Relaxed surfaces of MgB2O4 (I-4)

Miller indices refer to the conventional cell with roughly a = 4.2 Å, c = 6.5 Å. A slab's termination, or an adsorbate's site, needn't be the most stable one. Unless it was free, the lattice is the bulk crystal's, which may come from another functional.

A (110) slab (16 B, 8 Mg and 32 O atoms), relaxed in r2SCAN:
56
Lattice="6.0369 0 0 0 6.3496 0 0 0 26.3937" pbc="T T F"
O 2.366 3.456 6.848
B 1.521 4.373 6.995
O 0.69 5.289 7.183
O 5.543 2.208 7.879
Mg 3.56 2.389 7.878
O 3.786 0.38 8.012
Mg 5.823 0.238 8.327
B 5.646 3.051 8.91
B 2.906 0.146 8.978
O 1.723 0.945 8.996
O 4.644 4.015 9.025
O 0.524 2.868 9.927
O 3.15 5.668 10.056
B 1.517 1.802 10.175
B 4.419 4.869 10.216
O 5.571 5.792 10.34
O 2.82 2.321 10.564
O 1.07 1.029 11.352
O 4.257 4.055 11.413
B 5.957 0.143 11.584
B 3.058 3.254 11.699
Mg 2.943 0.46 11.755
Mg 6.036 3.199 11.828
O 4.825 0.986 12.027
O 1.826 3.99 11.98
O 0.28 5.606 12.733
O 3.351 2.506 12.988
B 1.507 4.868 13.084
B 4.53 1.693 13.309
O 2.686 5.681 13.406
O 5.757 2.431 13.661
O 4.211 0.816 14.414
O 1.212 4.161 14.366
Mg 0.001 0.025 14.566
Mg 3.093 3.634 14.638
B 2.979 0.079 14.694
B 0.08 3.318 14.81
O 1.78 0.88 14.981
O 4.967 4.203 15.042
O 3.217 5.496 15.83
O 0.466 2.617 16.054
B 1.618 1.694 16.178
B 4.519 4.977 16.218
O 2.887 2.493 16.338
O 5.513 6.043 16.467
O 1.393 0.84 17.368
B 3.131 3.32 17.416
O 4.314 4.12 17.398
B 0.39 6.226 17.484
Mg 0.214 3.413 18.067
O 2.251 3.555 18.381
O 0.494 5.382 18.515
Mg 2.477 5.564 18.516
O 5.347 2.114 19.211
B 4.516 1.198 19.398
O 3.671 0.281 19.546
